Relaxed point defects in HfZr4N6 (Cmcm)

Each is one defect in a periodic cell, named by the atoms that it adds and removes. Nearby atoms may have rearranged, and its site needn't be the most stable one. Unless it was free, the lattice is the bulk crystal's, which may come from another functional.

S in place of one N atom (Hf10N59SZr40), relaxed in r2SCAN:
110
Lattice="-7.8351 -5.3143 0 0 -10.6286 0 0 -21.2571 16.1089" pbc="T T T"
Zr -6.279 -14.52 0.68
Zr -4.707 -9.202 0.743
Zr -1.556 -9.206 0.68
Zr -3.128 -3.888 0.743
Zr 0 -3.875 0.773
N -1.586 -13.072 1.323
N -4.674 -13.038 1.32
N -6.249 -7.757 1.323
N -3.161 -7.724 1.32
N 0 -7.721 1.297
Zr 0 -11.544 1.851
Zr -6.267 -11.795 2.224
Zr -3.097 -11.77 2.248
Zr -4.738 -6.456 2.248
Zr -1.568 -6.481 2.224
N -6.243 -15.454 2.68
N -3.147 -15.544 2.684
N -4.688 -10.23 2.684
N -1.592 -10.14 2.68
N 0 -4.927 2.678
Hf -6.145 -19.884 4.027
N -4.683 -18.235 4.027
Hf -1.69 -14.57 4.027
Hf -4.766 -14.446 4.027
N -6.294 -12.888 4.027
N -3.152 -12.921 4.027
S 0 -12.734 4.027
Hf 0 -9.201 4.027
Hf -3.069 -9.132 4.027
N -1.541 -7.574 4.027
N -4.688 -20.858 5.37
N 0 -15.556 5.377
N -6.243 -15.454 5.375
N -3.147 -15.544 5.37
N -1.592 -10.14 5.375
Zr -6.267 -22.424 5.831
Zr -4.738 -17.084 5.806
Zr -1.568 -17.11 5.831
Zr -3.097 -11.77 5.806
Zr 0 -11.544 6.203
N -6.249 -18.386 6.731
N -3.161 -18.352 6.735
N -1.586 -13.072 6.731
N -4.674 -13.038 6.735
N 0 -18.35 6.757
Zr -4.707 -19.831 7.311
Zr -3.128 -14.517 7.311
Zr 0 -14.504 7.281
Zr -1.556 -19.835 7.375
Zr -6.279 -14.52 7.375
N -6.262 -21.254 8.064
N -3.138 -21.243 8.092
N -4.697 -15.929 8.092
N -1.573 -15.94 8.064
N 0 -21.18 8.217
Zr -4.7 -22.681 8.835
Zr -1.548 -22.665 8.819
Zr -6.287 -17.351 8.819
Zr -3.135 -17.366 8.835
Zr 0 -17.36 8.848
N -3.143 -24.16 9.416
N -4.692 -18.845 9.416
N 0 -13.535 9.437
N -6.25 -24.085 9.496
N -1.585 -18.771 9.496
Zr 0 -20.179 10.232
Zr -4.713 -25.458 10.307
Zr -6.261 -20.134 10.312
Zr -3.122 -20.143 10.307
Zr -1.574 -14.82 10.312
N -6.241 -27.028 10.788
N -4.695 -21.684 10.756
N -1.594 -21.714 10.788
N -3.141 -16.37 10.756
N 0 -16.358 10.757
N -6.265 -29.641 12.082
Hf -4.713 -28.086 12.082
N -4.688 -24.33 12.082
N -1.57 -24.327 12.082
Hf -6.28 -22.843 12.082
Hf -3.122 -22.771 12.082
Hf 0 -22.762 12.082
N -3.147 -19.015 12.082
N 0 -18.996 12.082
Hf -1.555 -17.529 12.082
N -6.241 -27.028 13.376
N -3.141 -26.999 13.407
N 0 -26.987 13.406
N -4.695 -21.684 13.407
N -1.594 -21.714 13.376
Zr -6.261 -30.762 13.851
Zr -3.122 -30.772 13.857
Zr -4.713 -25.458 13.857
Zr -1.574 -25.448 13.851
Zr 0 -20.179 13.931
N -4.692 -29.474 14.747
N -1.585 -29.4 14.667
N -3.143 -24.16 14.747
N 0 -24.163 14.727
N -6.25 -24.085 14.667
Zr -4.7 -33.309 15.329
Zr -6.287 -27.979 15.344
Zr -3.135 -27.995 15.329
Zr 0 -27.989 15.315
Zr -1.548 -22.665 15.344
N 0 -21.18 15.946
N -6.262 -31.882 16.099
N -3.138 -31.872 16.072
N -4.697 -26.558 16.072
N -1.573 -26.568 16.099
